Relaxed surfaces of Gd3Ni6In2 (Im-3m)

Miller indices refer to the conventional cell with roughly a = 9.2 Å. A slab's termination, or an adsorbate's site, needn't be the most stable one. Unless it was free, the lattice is the bulk crystal's, which may come from another functional.

A (110) slab (12 Gd, 8 In and 24 Ni atoms, net moment 88.8 μB), relaxed in r2SCAN with the first 15 atoms held:
44
Lattice="7.9202 0 0 -2.6401 7.4673 0 0 0 26.3992" pbc="T T F"
In 3.96 0 12.242
Ni 6.275 1.163 12.242
Gd 1.077 1.523 12.242
In -1.32 3.734 12.242
Gd 4.203 5.944 12.242
Ni -0.995 6.304 12.242
Gd 4.203 2.628 14.157
Gd 1.077 4.839 14.157
Ni 0 0 14.257
Ni 5.28 0.122 14.469
Ni 6.925 2.448 14.469
Ni -1.645 5.019 14.469
Ni 0 7.345 14.469
In 1.32 1.867 15.476
In 3.96 5.6 15.476
Gd 6.23 1.195 7.647
Gd -0.95 6.272 7.647
Ni 2.64 3.734 8.168
Ni 3.714 1.255 8.298
Ni 5.335 3.547 8.298
Ni -0.055 3.92 8.298
Ni 1.566 6.213 8.298
In 1.262 1.785 8.816
In 4.018 5.682 8.816
Ni 5.346 0.158 10.028
Ni 6.913 2.374 10.028
Ni -1.633 5.093 10.028
Ni -0.066 7.309 10.028
Ni 0 0 10.212
Gd 4.165 2.655 10.417
Gd 1.115 4.812 10.417
Ni 3.594 1.182 16.454
Ni 5.364 3.685 16.454
Ni -0.084 3.782 16.454
Ni 1.686 6.286 16.454
Ni 2.64 3.734 16.699
Gd 6.352 1.109 16.853
Gd -1.072 6.358 16.853
Ni 4.303 2.558 18.319
Ni 0.977 4.909 18.319
Gd 1.609 2.276 18.691
Gd 3.671 5.191 18.691
In 3.96 0 18.898
In -1.32 3.734 18.898

A (111) slab (24 Gd, 16 In and 48 Ni atoms, net moment 181.9 μB), relaxed in r2SCAN:
88
Lattice="12.9337 0 0 6.4669 11.2009 0 0 0 25.9403" pbc="T T F"
Ni 8.229 0.263 8.362
In 6.467 3.734 8.38
Ni 2.58 3.943 8.362
Ni 8.591 6.995 8.362
Gd 2.423 1.282 8.599
Gd 10.612 1.457 8.599
Gd 6.366 8.462 8.599
In 13.009 3.638 8.79
In 9.58 9.317 8.79
In 16.212 9.447 8.79
Ni 6.115 1.251 8.879
Ni 8.793 4.67 8.879
Ni 4.493 5.28 8.879
Gd 11.03 6.315 9.24
Gd 14.883 6.395 9.24
Gd 12.888 9.692 9.24
Ni 8.37 2.364 9.479
Ni 4.329 2.771 9.479
Ni 6.702 6.066 9.479
Ni 4.337 0.017 10.18
Ni 10.75 3.747 10.18
Ni 4.313 7.436 10.18
Ni 14.914 3.895 10.653
Ni 8.85 7.538 10.653
Ni 15.037 10.968 10.653
Ni 12.713 4.938 11.204
Ni 15.235 8.541 11.204
Ni 10.854 8.923 11.204
Gd 6.466 1.457 11.392
Gd 4.496 4.873 11.392
Gd 8.439 4.871 11.392
In 9.715 1.847 11.621
In 3.209 1.864 11.621
In 6.476 7.49 11.621
In 12.934 7.467 11.672
Gd 12.931 2.246 11.859
Gd 8.413 10.08 11.859
Gd 17.457 10.076 11.859
Ni 15.015 6.017 12.022
Ni 10.637 6.39 12.022
Ni 13.149 9.995 12.022
Ni 10.88 3.859 12.761
Ni 17.085 7.493 12.761
Ni 10.836 11.05 12.761
Ni 14.987 3.608 13.179
Ni 8.565 7.618 13.179
Ni 15.249 11.175 13.179
Ni 2.297 1.077 13.919
Ni 10.852 1.45 13.919
Ni 6.251 8.673 13.919
Gd 12.936 5.221 14.081
Gd 10.988 8.588 14.081
Gd 14.877 8.592 14.081
In 0 0 14.269
In 9.725 5.604 14.32
In 16.152 5.62 14.32
In 12.924 11.178 14.32
Gd 4.495 2.596 14.549
Gd 8.438 2.594 14.549
Gd 6.468 6.01 14.549
Ni 13.155 2.529 14.736
Ni 8.547 9.745 14.736
Ni 17.1 10.127 14.736
Ni 10.954 3.572 15.287
Ni 17.297 7.7 15.287
Ni 10.55 11.13 15.287
Ni 8.62 0.031 15.76
Ni 2.183 3.72 15.76
Ni 8.597 7.45 15.76
Ni 6.232 1.401 16.462
Ni 8.605 4.696 16.462
Ni 4.564 5.104 16.462
Gd 10.984 1.072 16.701
Gd 1.903 1.152 16.701
Gd 6.513 8.977 16.701
Ni 8.441 2.187 17.061
Ni 4.141 2.797 17.061
Ni 6.819 6.216 17.061
In 12.858 3.829 17.15
In 16.122 9.221 17.15
In 9.821 9.352 17.15
Gd 15.255 6.01 17.341
Gd 10.511 6.185 17.341
Gd 13.035 10.206 17.341
Ni 4.342 0.472 17.578
Ni 10.354 3.524 17.578
In 6.467 3.734 17.56
Ni 4.705 7.204 17.578

A (211) slab (18 Gd, 12 In and 36 Ni atoms, net moment 133.7 μB), relaxed in r2SCAN with the first 30 atoms held:
66
Lattice="7.9202 0 0 0 12.9337 0 0 0 26.9985" pbc="T T F"
Gd 1.077 4.552 11.424
Gd 1.077 8.381 11.424
Ni 0.995 0 11.481
Ni 6.275 4.241 11.604
Ni 6.275 8.693 11.604
Gd 3.717 0 11.841
In 3.96 3.233 12.185
In 3.96 9.7 12.185
Gd 4.203 6.467 12.529
Ni 1.645 2.226 12.767
Ni 1.645 10.707 12.767
Gd 6.843 1.915 12.947
Ni 6.925 6.467 12.889
Gd 6.843 11.019 12.947
Ni 0 4.241 13.93
Ni 0 8.693 13.93
In 1.32 0 14.052
Ni 5.28 4.452 14.052
In 1.32 6.467 14.052
Ni 5.28 8.481 14.052
Ni 2.64 4.241 14.174
Ni 2.64 8.693 14.174
Gd 3.717 1.915 15.157
Ni 3.635 6.467 15.215
Gd 3.717 11.019 15.157
Ni 0.995 2.226 15.337
Ni 0.995 10.707 15.337
Gd 6.357 6.467 15.575
In 6.6 3.233 15.919
In 6.6 9.7 15.919
Gd 6.17 1.919 7.727
Gd 6.17 11.014 7.727
In 1.268 3.294 8.254
In 1.268 9.64 8.254
Ni 3.576 2.119 8.358
Ni 3.576 10.814 8.358
Gd 1.629 0 8.688
Ni 4.4 0 9.125
Gd 4.243 4.48 9.227
Gd 4.243 8.454 9.227
Ni 6.945 3.941 9.328
Ni 6.945 8.993 9.328
In 6.726 6.467 9.904
Ni 5.311 2.222 10.24
Ni 5.311 10.712 10.24
In 6.641 0 10.297
Ni 2.496 2.027 10.444
Ni 2.496 10.906 10.444
Ni 0.083 2.137 10.463
Ni 0.083 10.797 10.463
Gd 6.745 0 16.064
Ni 4.209 4.282 16.357
Ni 4.209 8.652 16.357
Ni 1.609 0 16.629
Gd 1.562 4.471 16.778
Gd 1.562 8.463 16.778
Ni 2.569 2.107 17.457
Ni 2.569 10.827 17.457
Ni 0.037 1.8 17.584
Ni 5.217 2.084 17.615
Ni 5.217 10.849 17.615
Ni 0.037 11.133 17.584
In 3.961 6.467 17.809
In 3.916 0 18.11
Ni 6.427 0 18.508
Gd 0.98 0 19.234

A (310) slab (24 Gd, 16 In and 48 Ni atoms, net moment 179.9 μB), relaxed in r2SCAN:
88
Lattice="9.1455 0 0 -4.5728 14.4603 0 0 0 26.9483" pbc="T T F"
In 6.903 5.807 7.657
Ni 7.97 0.415 8.247
Gd 0.009 14.311 8.23
Ni 1.199 0.441 8.25
Ni 4.556 8.815 8.539
Ni -0.069 4.867 8.659
Gd 0.116 7.802 8.761
In -2.335 10.123 8.882
In 2.374 10.171 8.897
Gd 1.774 2.937 9.042
Gd 4.597 12.631 8.987
Gd 7.327 2.881 9.057
Ni 6.37 7.63 9.376
Ni -1.24 12.342 9.401
Ni 1.208 12.34 9.42
Ni 2.786 7.674 9.563
Gd 4.497 5.623 9.862
Ni 1.452 5.805 10.192
Ni -0.007 10.376 10.153
Ni 0.006 1.197 10.27
Ni -1.414 5.912 10.262
In -2.276 14.444 10.481
In 2.291 14.418 10.485
Ni -0.004 3.722 10.975
Ni -1.367 8.551 11.052
Ni 1.362 8.658 11.136
Gd 4.569 9.023 11.149
Ni -0.001 13.512 11.305
Gd 4.576 2.021 11.663
Ni 5.95 6.764 11.92
In 2.322 4.304 12.029
In 6.818 4.322 12.008
Ni 3.18 6.754 11.981
Gd -1.846 11.56 11.968
Gd 1.855 11.564 11.99
Ni 1.48 1.878 12.145
Ni 7.651 1.88 12.139
Gd 0.049 6.624 12.367
Gd 4.568 14.163 12.865
Ni 3.131 0.134 13.021
Ni 6.016 0.129 13.027
Ni 0.005 9.805 12.976
Ni 4.572 4.89 13.144
In -2.271 8.665 13.443
In 2.302 8.687 13.505
Ni -0.001 12.463 13.805
Ni 3.131 2.758 13.927
Ni 6.016 2.763 13.922
Ni 4.578 7.547 13.972
Gd -0.005 3.19 14.084
Gd 4.621 10.728 14.581
Ni 1.48 1.014 14.803
Ni 7.651 1.012 14.809
In -2.251 13.048 14.919
In 2.245 13.031 14.94
Gd 2.726 5.792 14.981
Gd 6.428 5.788 14.959
Ni -1.392 10.598 14.967
Ni 1.377 10.588 15.029
Gd 4.576 0.871 15.285
Ni 4.571 3.84 15.643
Gd -0.004 8.329 15.799
Ni 5.935 8.694 15.812
Ni 3.205 8.801 15.896
Ni 4.569 13.63 15.973
In 2.297 2.908 16.467
In 6.864 2.934 16.464
Ni 0.006 1.695 16.679
Ni 3.158 11.44 16.686
Ni 4.566 6.976 16.795
Ni -3.12 11.547 16.757
Gd -0.075 11.729 17.086
Ni -1.787 9.678 17.385
Ni 3.333 5.01 17.547
Ni 5.781 5.013 17.528
Ni 1.797 9.723 17.572
Gd 7.327 0.012 17.891
Gd -2.799 14.416 17.906
Gd 0.024 4.721 17.962
In -2.199 7.181 18.052
In 2.238 7.23 18.066
Gd 4.689 9.551 18.188
Ni 4.504 12.485 18.289
Ni -0.017 8.537 18.41
Ni 1.199 2.452 18.698
Ni 7.97 2.477 18.701
Gd 4.582 3.041 18.718
In 2.33 11.546 19.291

A (110) slab (24 Gd, 16 In and 48 Ni atoms, net moment 178.5 μB), relaxed in r2SCAN:
88
Lattice="7.9202 0 0 -2.6401 14.9346 0 0 0 28.3137" pbc="T T F"
In 1.288 3.703 7.513
Gd 4.268 5.211 7.749
In -1.311 7.455 7.689
Gd 6.201 2.267 7.769
Ni 6.947 4.868 8.128
Ni 3.601 2.724 8.279
Gd 1.686 1.09 9.476
Gd 4.209 8.687 9.523
Gd 3.649 13.735 9.522
Gd 1.072 6.323 9.576
Ni 5.347 3.78 9.786
Ni 4.407 1.077 9.919
Ni 0.06 3.766 9.997
Ni 2.453 3.781 10.039
Ni 6.249 6.288 10.02
Ni -1.089 8.705 10.026
Ni 0.013 11.218 10.024
Ni 5.193 11.025 10.201
Ni 2.67 11.399 10.219
Ni 1.104 13.625 10.18
In 1.322 9.286 10.778
In -1.359 13.116 10.761
In 6.656 1.79 10.902
In 3.949 5.658 10.93
Ni 2.607 0.133 11.925
Ni 1.046 2.379 11.926
Ni -0.003 7.338 11.925
Ni 5.242 7.659 11.925
Ni 4.268 12.548 11.949
Ni 2.709 14.749 11.947
Ni 1.623 5.11 11.997
Ni 3.631 9.854 11.957
Ni 2.616 7.504 12.135
Ni -2.606 14.899 12.141
Gd 3.738 2.602 12.153
Gd 6.86 4.822 12.262
Gd -1.533 10.117 12.289
Gd 1.519 12.286 12.345
In 3.983 0.055 14.157
Ni 1.648 1.142 14.157
Gd 6.868 1.508 14.157
In 1.364 3.703 14.157
Gd 3.698 5.954 14.157
Ni 0.982 6.308 14.157
In 6.578 7.447 14.157
Ni 4.26 8.616 14.157
Gd 1.563 8.968 14.157
In 3.975 11.194 14.157
Gd -1.562 13.424 14.157
Ni 3.66 13.778 14.157
Gd -1.533 10.117 16.024
Gd 1.519 12.286 15.969
Gd 6.86 4.822 16.051
Gd 3.738 2.602 16.16
Ni 2.616 7.504 16.179
Ni -2.606 14.899 16.173
Ni 1.623 5.11 16.316
Ni 2.607 0.133 16.389
Ni 1.046 2.379 16.387
Ni -0.003 7.338 16.388
Ni 5.242 7.659 16.389
Ni 3.631 9.854 16.357
Ni 4.268 12.548 16.365
Ni 2.709 14.749 16.367
In 6.656 1.79 17.411
In 3.949 5.658 17.384
In 1.322 9.286 17.536
In -1.359 13.116 17.552
Ni 5.193 11.025 18.113
Ni 2.67 11.399 18.095
Ni 1.104 13.625 18.134
Ni 0.06 3.766 18.317
Ni 2.453 3.781 18.275
Ni 6.249 6.288 18.294
Ni -1.089 8.705 18.287
Ni 0.013 11.218 18.289
Ni 4.407 1.077 18.394
Ni 5.347 3.78 18.528
Gd 1.072 6.323 18.738
Gd 1.686 1.09 18.838
Gd 4.209 8.687 18.791
Gd 3.649 13.735 18.792
Ni 3.601 2.724 20.035
Ni 6.947 4.868 20.186
Gd 6.201 2.267 20.545
Gd 4.268 5.211 20.565
In -1.311 7.455 20.624
In 1.288 3.703 20.8
